Relaxed structures from a DFT study of RhCl(PF3)2 adsorbed on Rh(211)

They can include metastable forms and reference structures, such as a clean host or a free molecule. Learned potentials proposed many of the starting structures, and made any amorphous part.

A slab (ClF6P2Rh121), relaxed in rev-vdW-DF2 with the first 60 atoms held:
130
Lattice="13.4753 0 0 -2.6951 13.2031 0 0 0 25" pbc="T T F"
Rh 6.738 0 6
Rh -0.27 1.32 6
Rh 6.199 2.641 6
Rh -0.808 3.961 6
Rh 5.66 5.281 6
Rh -1.347 6.601 6
Rh 5.121 7.922 6
Rh -1.887 9.242 6
Rh 4.582 10.562 6
Rh -2.426 11.883 6
Rh 2.156 0.44 6.778
Rh 8.624 1.76 6.778
Rh 1.617 3.081 6.778
Rh 8.085 4.401 6.778
Rh 1.078 5.721 6.778
Rh 7.546 7.042 6.778
Rh 0.539 8.362 6.778
Rh 7.007 9.682 6.778
Rh 0 11.002 6.778
Rh 6.468 12.323 6.778
Rh 11.05 0.88 7.556
Rh 4.043 2.2 7.556
Rh 10.511 3.521 7.556
Rh 3.504 4.841 7.556
Rh 9.972 6.161 7.556
Rh 2.965 7.482 7.556
Rh 9.433 8.802 7.556
Rh 2.426 10.122 7.556
Rh 8.894 11.443 7.556
Rh 1.887 12.763 7.556
Rh 0 0 8.334
Rh 6.468 1.32 8.334
Rh -0.539 2.641 8.334
Rh 5.929 3.961 8.334
Rh -1.078 5.281 8.334
Rh 5.39 6.601 8.334
Rh -1.617 7.922 8.334
Rh 4.851 9.242 8.334
Rh -2.156 10.562 8.334
Rh 4.312 11.883 8.334
Rh 8.894 0.44 9.112
Rh 1.887 1.76 9.112
Rh 8.355 3.081 9.112
Rh 1.347 4.401 9.112
Rh 7.816 5.721 9.112
Rh 0.808 7.042 9.112
Rh 7.277 8.362 9.112
Rh 0.27 9.682 9.112
Rh 6.738 11.002 9.112
Rh -0.269 12.323 9.112
Rh 4.312 0.88 9.89
Rh 10.78 2.2 9.89
Rh 3.773 3.521 9.89
Rh 10.241 4.841 9.89
Rh 3.234 6.161 9.89
Rh 9.702 7.482 9.89
Rh 2.695 8.802 9.89
Rh 9.163 10.122 9.89
Rh 2.156 11.443 9.89
Rh 8.624 12.763 9.89
Rh 12.657 3.957 10.647
Rh 5.634 5.289 10.636
Rh 13.184 1.314 10.654
Rh 6.173 2.639 10.656
Rh 12.103 6.599 10.652
Rh 5.099 7.917 10.653
Rh 11.568 9.239 10.652
Rh 4.563 10.558 10.65
Rh 11.028 11.88 10.652
Rh 4.017 13.198 10.659
Rh 2.127 0.442 11.402
Rh 8.598 1.754 11.394
Rh 1.591 3.074 11.405
Rh 8.058 4.392 11.402
Rh 1.045 5.711 11.4
Rh 7.518 7.029 11.398
Rh 0.506 8.355 11.395
Rh 6.976 9.673 11.391
Rh -0.035 11.002 11.398
Rh 6.439 12.32 11.396
Rh 11.051 0.898 12.201
Rh 4.032 2.219 12.201
Rh 10.501 3.516 12.19
Rh 3.503 4.834 12.192
Rh 9.971 6.142 12.204
Rh 2.965 7.472 12.184
Rh 9.431 8.793 12.179
Rh 2.424 10.122 12.176
Rh 8.891 11.45 12.179
Rh 1.878 12.773 12.188
Rh 6.496 1.291 13.008
Rh -0.53 2.644 13.029
Rh 5.941 3.981 13.018
Rh 12.385 5.289 13.016
Rh 5.397 6.594 13.03
Rh -1.616 7.925 13.034
Rh 4.852 9.239 13.036
Rh 11.308 10.555 13.028
Rh 4.319 11.874 13.03
Rh -2.687 13.202 13.035
Rh 8.904 0.427 13.697
Rh 1.875 1.746 13.703
Rh 8.319 3.069 13.733
Rh 1.317 4.413 13.691
Rh 7.808 5.725 13.713
Rh 0.793 7.043 13.693
Rh 7.261 8.364 13.692
Rh 0.252 9.686 13.69
Rh 6.727 10.989 13.692
Rh -0.273 12.324 13.699
Rh 4.283 0.857 14.442
Rh 3.165 6.176 14.419
Rh 9.648 7.486 14.416
Rh 2.632 8.797 14.409
Rh 9.105 10.109 14.413
Rh 2.102 11.419 14.416
Rh 8.584 12.732 14.415
Rh 10.762 2.161 14.461
Rh 3.704 3.533 14.548
Rh 10.194 4.859 14.464
Rh 6.151 2.595 15.206
Cl 10.718 3.558 16.35
F 7.951 0.315 16.66
P 3.43 3.731 16.668
P 6.745 1.329 16.841
F 2.125 4.432 17.221
F 5.732 0.301 17.494
F 4.48 4.536 17.533
F 3.35 2.437 17.572
F 7.243 2.014 18.175

A slab (ClF6P2Rh121), relaxed in rev-vdW-DF2 with the first 60 atoms held:
130
Lattice="13.4753 0 0 -2.6951 13.2031 0 0 0 25" pbc="T T F"
Rh 6.738 0 6
Rh -0.27 1.32 6
Rh 6.199 2.641 6
Rh -0.808 3.961 6
Rh 5.66 5.281 6
Rh -1.347 6.601 6
Rh 5.121 7.922 6
Rh -1.887 9.242 6
Rh 4.582 10.562 6
Rh -2.426 11.883 6
Rh 2.156 0.44 6.778
Rh 8.624 1.76 6.778
Rh 1.617 3.081 6.778
Rh 8.085 4.401 6.778
Rh 1.078 5.721 6.778
Rh 7.546 7.042 6.778
Rh 0.539 8.362 6.778
Rh 7.007 9.682 6.778
Rh 0 11.002 6.778
Rh 6.468 12.323 6.778
Rh 11.05 0.88 7.556
Rh 4.043 2.2 7.556
Rh 10.511 3.521 7.556
Rh 3.504 4.841 7.556
Rh 9.972 6.161 7.556
Rh 2.965 7.482 7.556
Rh 9.433 8.802 7.556
Rh 2.426 10.122 7.556
Rh 8.894 11.443 7.556
Rh 1.887 12.763 7.556
Rh 0 0 8.334
Rh 6.468 1.32 8.334
Rh -0.539 2.641 8.334
Rh 5.929 3.961 8.334
Rh -1.078 5.281 8.334
Rh 5.39 6.601 8.334
Rh -1.617 7.922 8.334
Rh 4.851 9.242 8.334
Rh -2.156 10.562 8.334
Rh 4.312 11.883 8.334
Rh 8.894 0.44 9.112
Rh 1.887 1.76 9.112
Rh 8.355 3.081 9.112
Rh 1.347 4.401 9.112
Rh 7.816 5.721 9.112
Rh 0.808 7.042 9.112
Rh 7.277 8.362 9.112
Rh 0.27 9.682 9.112
Rh 6.738 11.002 9.112
Rh -0.269 12.323 9.112
Rh 4.312 0.88 9.89
Rh 10.78 2.2 9.89
Rh 3.773 3.521 9.89
Rh 10.241 4.841 9.89
Rh 3.234 6.161 9.89
Rh 9.702 7.482 9.89
Rh 2.695 8.802 9.89
Rh 9.163 10.122 9.89
Rh 2.156 11.443 9.89
Rh 8.624 12.763 9.89
Rh 12.646 3.945 10.64
Rh 5.112 7.919 10.648
Rh 11.563 9.249 10.64
Rh 11.027 11.879 10.65
Rh 13.184 1.316 10.65
Rh 6.179 2.639 10.654
Rh 5.639 5.279 10.653
Rh 12.111 6.598 10.663
Rh 4.562 10.557 10.651
Rh 4.023 13.2 10.65
Rh 2.122 0.432 11.39
Rh 8.595 1.761 11.391
Rh 1.584 3.075 11.393
Rh 8.051 4.406 11.412
Rh 1.045 5.718 11.398
Rh 7.518 7.023 11.413
Rh 0.506 8.354 11.399
Rh 6.982 9.67 11.391
Rh -0.033 10.994 11.393
Rh 6.437 12.316 11.392
Rh 11.047 0.884 12.178
Rh 4.039 2.201 12.175
Rh 10.508 3.542 12.2
Rh 3.5 4.842 12.176
Rh 9.97 6.162 12.177
Rh 2.958 7.48 12.179
Rh 9.438 8.783 12.2
Rh 2.423 10.121 12.177
Rh 8.893 11.44 12.178
Rh 1.883 12.763 12.176
Rh 0 0.003 13.036
Rh 6.46 1.313 13.028
Rh -0.537 2.646 13.02
Rh 5.926 3.96 13.034
Rh -1.07 5.27 13.038
Rh 5.382 6.609 13.034
Rh -1.616 7.94 13.037
Rh 4.837 9.249 13.028
Rh -2.153 10.564 13.02
Rh 4.313 11.885 13.033
Rh 8.88 0.438 13.689
Rh 1.875 1.755 13.69
Rh 8.339 3.05 13.682
Rh 1.348 4.39 13.698
Rh 7.777 5.715 13.731
Rh 0.813 7.043 13.729
Rh 7.247 8.385 13.682
Rh 0.266 9.694 13.699
Rh 6.723 11 13.689
Rh -0.282 12.325 13.691
Rh 4.255 0.87 14.413
Rh 10.724 2.168 14.416
Rh 3.724 3.504 14.414
Rh 3.187 6.147 14.416
Rh 2.644 8.796 14.416
Rh 9.098 10.13 14.415
Rh 2.103 11.438 14.414
Rh 8.564 12.751 14.407
Rh 10.209 4.796 14.488
Rh 9.652 7.51 14.488
Rh -1.308 6.612 15.281
Cl 8.711 5.902 16.056
F -0.41 3.598 16.404
F -1.664 9.735 16.405
P -0.743 5.104 16.752
P -1.389 8.217 16.754
F 0.545 5.392 17.622
F -0.098 8.451 17.636
F 11.734 4.82 17.944
F 11.046 8.089 17.937

A slab (ClF6P2Rh121), relaxed in rev-vdW-DF2 with the first 60 atoms held:
130
Lattice="13.4753 0 0 -2.6951 13.2031 0 0 0 25" pbc="T T F"
Rh 6.738 0 6
Rh -0.27 1.32 6
Rh 6.199 2.641 6
Rh -0.808 3.961 6
Rh 5.66 5.281 6
Rh -1.347 6.601 6
Rh 5.121 7.922 6
Rh -1.887 9.242 6
Rh 4.582 10.562 6
Rh -2.426 11.883 6
Rh 2.156 0.44 6.778
Rh 8.624 1.76 6.778
Rh 1.617 3.081 6.778
Rh 8.085 4.401 6.778
Rh 1.078 5.721 6.778
Rh 7.546 7.042 6.778
Rh 0.539 8.362 6.778
Rh 7.007 9.682 6.778
Rh 0 11.002 6.778
Rh 6.468 12.323 6.778
Rh 11.05 0.88 7.556
Rh 4.043 2.2 7.556
Rh 10.511 3.521 7.556
Rh 3.504 4.841 7.556
Rh 9.972 6.161 7.556
Rh 2.965 7.482 7.556
Rh 9.433 8.802 7.556
Rh 2.426 10.122 7.556
Rh 8.894 11.443 7.556
Rh 1.887 12.763 7.556
Rh 0 0 8.334
Rh 6.468 1.32 8.334
Rh -0.539 2.641 8.334
Rh 5.929 3.961 8.334
Rh -1.078 5.281 8.334
Rh 5.39 6.601 8.334
Rh -1.617 7.922 8.334
Rh 4.851 9.242 8.334
Rh -2.156 10.562 8.334
Rh 4.312 11.883 8.334
Rh 8.894 0.44 9.112
Rh 1.887 1.76 9.112
Rh 8.355 3.081 9.112
Rh 1.347 4.401 9.112
Rh 7.816 5.721 9.112
Rh 0.808 7.042 9.112
Rh 7.277 8.362 9.112
Rh 0.27 9.682 9.112
Rh 6.738 11.002 9.112
Rh -0.269 12.323 9.112
Rh 4.312 0.88 9.89
Rh 10.78 2.2 9.89
Rh 3.773 3.521 9.89
Rh 10.241 4.841 9.89
Rh 3.234 6.161 9.89
Rh 9.702 7.482 9.89
Rh 2.695 8.802 9.89
Rh 9.163 10.122 9.89
Rh 2.156 11.443 9.89
Rh 8.624 12.763 9.89
Rh 12.658 3.958 10.647
Rh 5.635 5.292 10.634
Rh 13.187 1.317 10.653
Rh 6.173 2.636 10.653
Rh 12.11 6.597 10.651
Rh 5.102 7.915 10.652
Rh 11.571 9.238 10.65
Rh 4.561 10.555 10.651
Rh 11.03 11.88 10.652
Rh 4.018 13.194 10.651
Rh 2.128 0.441 11.402
Rh 8.591 1.754 11.397
Rh 1.592 3.073 11.401
Rh 8.056 4.397 11.396
Rh 1.045 5.71 11.399
Rh 7.515 7.015 11.428
Rh 0.507 8.356 11.395
Rh 6.975 9.666 11.393
Rh -0.031 11.004 11.397
Rh 6.436 12.313 11.393
Rh 11.052 0.877 12.175
Rh 4.03 2.216 12.201
Rh 10.502 3.517 12.174
Rh 3.496 4.836 12.189
Rh 9.951 6.157 12.189
Rh 2.96 7.473 12.183
Rh 9.431 8.798 12.175
Rh 2.422 10.124 12.178
Rh 8.891 11.44 12.174
Rh 1.879 12.78 12.196
Rh 0.008 0 13.039
Rh 6.492 1.298 13.021
Rh -0.537 2.645 13.038
Rh 5.928 3.96 12.976
Rh 12.374 5.284 13.03
Rh 5.379 6.596 13.017
Rh 11.853 7.921 13.035
Rh 4.849 9.242 13.035
Rh 11.31 10.555 13.027
Rh 4.315 11.874 13.027
Rh 8.904 0.417 13.699
Rh 1.877 1.741 13.704
Rh 8.359 3.047 13.706
Rh 1.305 4.413 13.686
Rh 0.784 7.041 13.691
Rh 7.263 8.364 13.694
Rh 0.25 9.688 13.691
Rh 6.728 10.989 13.692
Rh -0.278 12.319 13.7
Rh 7.78 5.707 13.79
Rh 4.315 0.88 14.447
Rh 10.75 2.176 14.412
Rh 10.216 4.822 14.418
Rh 3.162 6.178 14.419
Rh 9.664 7.488 14.419
Rh 2.628 8.796 14.409
Rh 9.109 10.112 14.413
Rh 2.098 11.421 14.419
Rh 8.585 12.74 14.412
Rh 3.677 3.53 14.552
Rh 6.172 2.682 15.234
Cl 7.139 4.822 15.93
F 7.686 0.166 16.609
P 3.185 3.699 16.634
P 6.642 1.334 16.854
F 1.742 4.192 17.056
F 3.222 2.41 17.546
F 5.53 0.457 17.561
F 4.018 4.652 17.577
F 7.305 1.926 18.162

A slab (ClF6P2Rh121), relaxed in rev-vdW-DF2 with the first 60 atoms held:
130
Lattice="13.4753 0 0 -2.6951 13.2031 0 0 0 25" pbc="T T F"
Rh 6.738 0 6
Rh -0.27 1.32 6
Rh 6.199 2.641 6
Rh -0.808 3.961 6
Rh 5.66 5.281 6
Rh -1.347 6.601 6
Rh 5.121 7.922 6
Rh -1.887 9.242 6
Rh 4.582 10.562 6
Rh -2.426 11.883 6
Rh 2.156 0.44 6.778
Rh 8.624 1.76 6.778
Rh 1.617 3.081 6.778
Rh 8.085 4.401 6.778
Rh 1.078 5.721 6.778
Rh 7.546 7.042 6.778
Rh 0.539 8.362 6.778
Rh 7.007 9.682 6.778
Rh 0 11.002 6.778
Rh 6.468 12.323 6.778
Rh 11.05 0.88 7.556
Rh 4.043 2.2 7.556
Rh 10.511 3.521 7.556
Rh 3.504 4.841 7.556
Rh 9.972 6.161 7.556
Rh 2.965 7.482 7.556
Rh 9.433 8.802 7.556
Rh 2.426 10.122 7.556
Rh 8.894 11.443 7.556
Rh 1.887 12.763 7.556
Rh 0 0 8.334
Rh 6.468 1.32 8.334
Rh -0.539 2.641 8.334
Rh 5.929 3.961 8.334
Rh -1.078 5.281 8.334
Rh 5.39 6.601 8.334
Rh -1.617 7.922 8.334
Rh 4.851 9.242 8.334
Rh -2.156 10.562 8.334
Rh 4.312 11.883 8.334
Rh 8.894 0.44 9.112
Rh 1.887 1.76 9.112
Rh 8.355 3.081 9.112
Rh 1.347 4.401 9.112
Rh 7.816 5.721 9.112
Rh 0.808 7.042 9.112
Rh 7.277 8.362 9.112
Rh 0.27 9.682 9.112
Rh 6.738 11.002 9.112
Rh -0.269 12.323 9.112
Rh 4.312 0.88 9.89
Rh 10.78 2.2 9.89
Rh 3.773 3.521 9.89
Rh 10.241 4.841 9.89
Rh 3.234 6.161 9.89
Rh 9.702 7.482 9.89
Rh 2.695 8.802 9.89
Rh 9.163 10.122 9.89
Rh 2.156 11.443 9.89
Rh 8.624 12.763 9.89
Rh 5.102 7.915 10.646
Rh 11.578 9.243 10.646
Rh 4.566 10.579 10.628
Rh 13.186 1.314 10.655
Rh 6.178 2.636 10.654
Rh 12.649 3.958 10.653
Rh 5.639 5.282 10.657
Rh 12.109 6.599 10.653
Rh 11.036 11.88 10.651
Rh 4.023 13.202 10.655
Rh 2.13 0.43 11.398
Rh 8.596 1.747 11.396
Rh 1.586 3.074 11.394
Rh 8.05 4.397 11.394
Rh 1.049 5.72 11.395
Rh 7.507 7.045 11.414
Rh 0.508 8.356 11.397
Rh 6.976 9.684 11.408
Rh -0.027 10.993 11.398
Rh 6.444 12.299 11.432
Rh 11.052 0.867 12.188
Rh 4.04 2.195 12.179
Rh 10.51 3.52 12.175
Rh 3.499 4.847 12.182
Rh 9.97 6.165 12.171
Rh 2.954 7.492 12.194
Rh 9.418 8.805 12.173
Rh 2.417 10.126 12.181
Rh 8.884 11.435 12.188
Rh 1.884 12.747 12.202
Rh 4.826 9.262 12.906
Rh 13.471 -0.001 13.037
Rh 6.469 1.332 13.037
Rh -0.537 2.643 13.036
Rh 5.925 3.964 13.036
Rh -1.076 5.286 13.038
Rh 5.387 6.603 13.044
Rh -1.618 7.927 13.039
Rh 11.316 10.567 13.033
Rh 4.304 11.905 13.011
Rh 8.877 0.453 13.692
Rh 1.872 1.759 13.691
Rh 8.339 3.088 13.691
Rh 1.338 4.401 13.692
Rh 7.802 5.712 13.695
Rh 0.804 7.044 13.698
Rh 7.266 8.341 13.742
Rh 0.241 9.678 13.696
Rh -0.28 12.313 13.698
Rh 6.693 10.989 13.92
Rh 4.251 0.878 14.416
Rh 10.724 2.213 14.408
Rh 3.713 3.503 14.413
Rh 10.187 4.83 14.409
Rh 3.191 6.135 14.429
Rh 9.657 7.455 14.408
Rh 9.174 10.077 14.413
Rh 8.582 12.787 14.429
Rh 2.69 8.751 14.453
Rh 2.126 11.473 14.467
Rh 5.344 8.972 15.415
P 6.686 10.785 16.172
Cl 2.976 10.19 16.298
F 7.647 12.199 16.467
F 4.898 6.268 17.133
P 5.733 7.616 17.052
F 7.723 9.983 17.099
F 7.166 6.972 17.211
F 5.666 11.338 17.258
F 5.532 8.072 18.551

A slab (ClF6P2Rh121), relaxed in rev-vdW-DF2 with the first 60 atoms held:
130
Lattice="13.4753 0 0 -2.6951 13.2031 0 0 0 25" pbc="T T F"
Rh 6.738 0 6
Rh -0.27 1.32 6
Rh 6.199 2.641 6
Rh -0.808 3.961 6
Rh 5.66 5.281 6
Rh -1.347 6.601 6
Rh 5.121 7.922 6
Rh -1.887 9.242 6
Rh 4.582 10.562 6
Rh -2.426 11.883 6
Rh 2.156 0.44 6.778
Rh 8.624 1.76 6.778
Rh 1.617 3.081 6.778
Rh 8.085 4.401 6.778
Rh 1.078 5.721 6.778
Rh 7.546 7.042 6.778
Rh 0.539 8.362 6.778
Rh 7.007 9.682 6.778
Rh 0 11.002 6.778
Rh 6.468 12.323 6.778
Rh 11.05 0.88 7.556
Rh 4.043 2.2 7.556
Rh 10.511 3.521 7.556
Rh 3.504 4.841 7.556
Rh 9.972 6.161 7.556
Rh 2.965 7.482 7.556
Rh 9.433 8.802 7.556
Rh 2.426 10.122 7.556
Rh 8.894 11.443 7.556
Rh 1.887 12.763 7.556
Rh 0 0 8.334
Rh 6.468 1.32 8.334
Rh -0.539 2.641 8.334
Rh 5.929 3.961 8.334
Rh -1.078 5.281 8.334
Rh 5.39 6.601 8.334
Rh -1.617 7.922 8.334
Rh 4.851 9.242 8.334
Rh -2.156 10.562 8.334
Rh 4.312 11.883 8.334
Rh 8.894 0.44 9.112
Rh 1.887 1.76 9.112
Rh 8.355 3.081 9.112
Rh 1.347 4.401 9.112
Rh 7.816 5.721 9.112
Rh 0.808 7.042 9.112
Rh 7.277 8.362 9.112
Rh 0.27 9.682 9.112
Rh 6.738 11.002 9.112
Rh -0.269 12.323 9.112
Rh 4.312 0.88 9.89
Rh 10.78 2.2 9.89
Rh 3.773 3.521 9.89
Rh 10.241 4.841 9.89
Rh 3.234 6.161 9.89
Rh 9.702 7.482 9.89
Rh 2.695 8.802 9.89
Rh 9.163 10.122 9.89
Rh 2.156 11.443 9.89
Rh 8.624 12.763 9.89
Rh 12.642 3.966 10.642
Rh 12.109 6.596 10.65
Rh 11.569 9.235 10.648
Rh 11.032 11.869 10.636
Rh 13.183 1.316 10.657
Rh 6.185 2.639 10.654
Rh 5.643 5.275 10.655
Rh 5.102 7.918 10.65
Rh 4.561 10.559 10.652
Rh 4.023 13.201 10.652
Rh 2.118 0.449 11.425
Rh 8.596 1.754 11.397
Rh 1.579 3.074 11.408
Rh 8.062 4.395 11.39
Rh 1.049 5.697 11.427
Rh 7.514 7.035 11.393
Rh 0.506 8.351 11.389
Rh 6.973 9.682 11.396
Rh -0.032 10.995 11.389
Rh 6.438 12.319 11.396
Rh 11.048 0.879 12.173
Rh 4.036 2.201 12.18
Rh 10.51 3.517 12.186
Rh 3.503 4.84 12.181
Rh 9.968 6.157 12.188
Rh 2.963 7.481 12.173
Rh 9.429 8.804 12.178
Rh 2.423 10.122 12.17
Rh 8.89 11.452 12.186
Rh 1.887 12.763 12.176
Rh 6.474 1.325 13.038
Rh 12.919 2.643 13.023
Rh 5.913 3.964 13.046
Rh 12.392 5.285 13.021
Rh 5.393 6.606 13.036
Rh 11.854 7.925 13.032
Rh 4.844 9.238 13.029
Rh -2.153 10.552 13.018
Rh 4.318 11.883 13.036
Rh -2.684 13.169 13.01
Rh 8.884 0.434 13.704
Rh 1.876 1.704 13.738
Rh 8.323 3.085 13.69
Rh 1.321 4.442 13.726
Rh 7.795 5.717 13.689
Rh 0.791 7.055 13.693
Rh 7.259 8.37 13.69
Rh 0.258 9.675 13.689
Rh 6.732 11.011 13.697
Rh -0.264 12.296 13.699
Rh 4.299 0.834 14.414
Rh 3.793 3.522 14.432
Rh 10.178 4.855 14.422
Rh 3.201 6.202 14.416
Rh 9.633 7.482 14.412
Rh 2.641 8.801 14.41
Rh 9.105 10.106 14.417
Rh 2.114 11.417 14.411
Rh 8.597 12.751 14.439
Rh 10.675 2.216 14.483
Rh 13.093 1.304 15.341
Cl 1.727 3.192 15.814
F -1.929 11.626 16.478
P 11.703 2.519 16.663
F 11.474 4.117 16.724
P -2.483 13.06 16.851
F 10.407 1.995 17.42
F 1.374 0.275 17.834
F 9.939 12.596 17.929
F 12.585 2.569 18.015
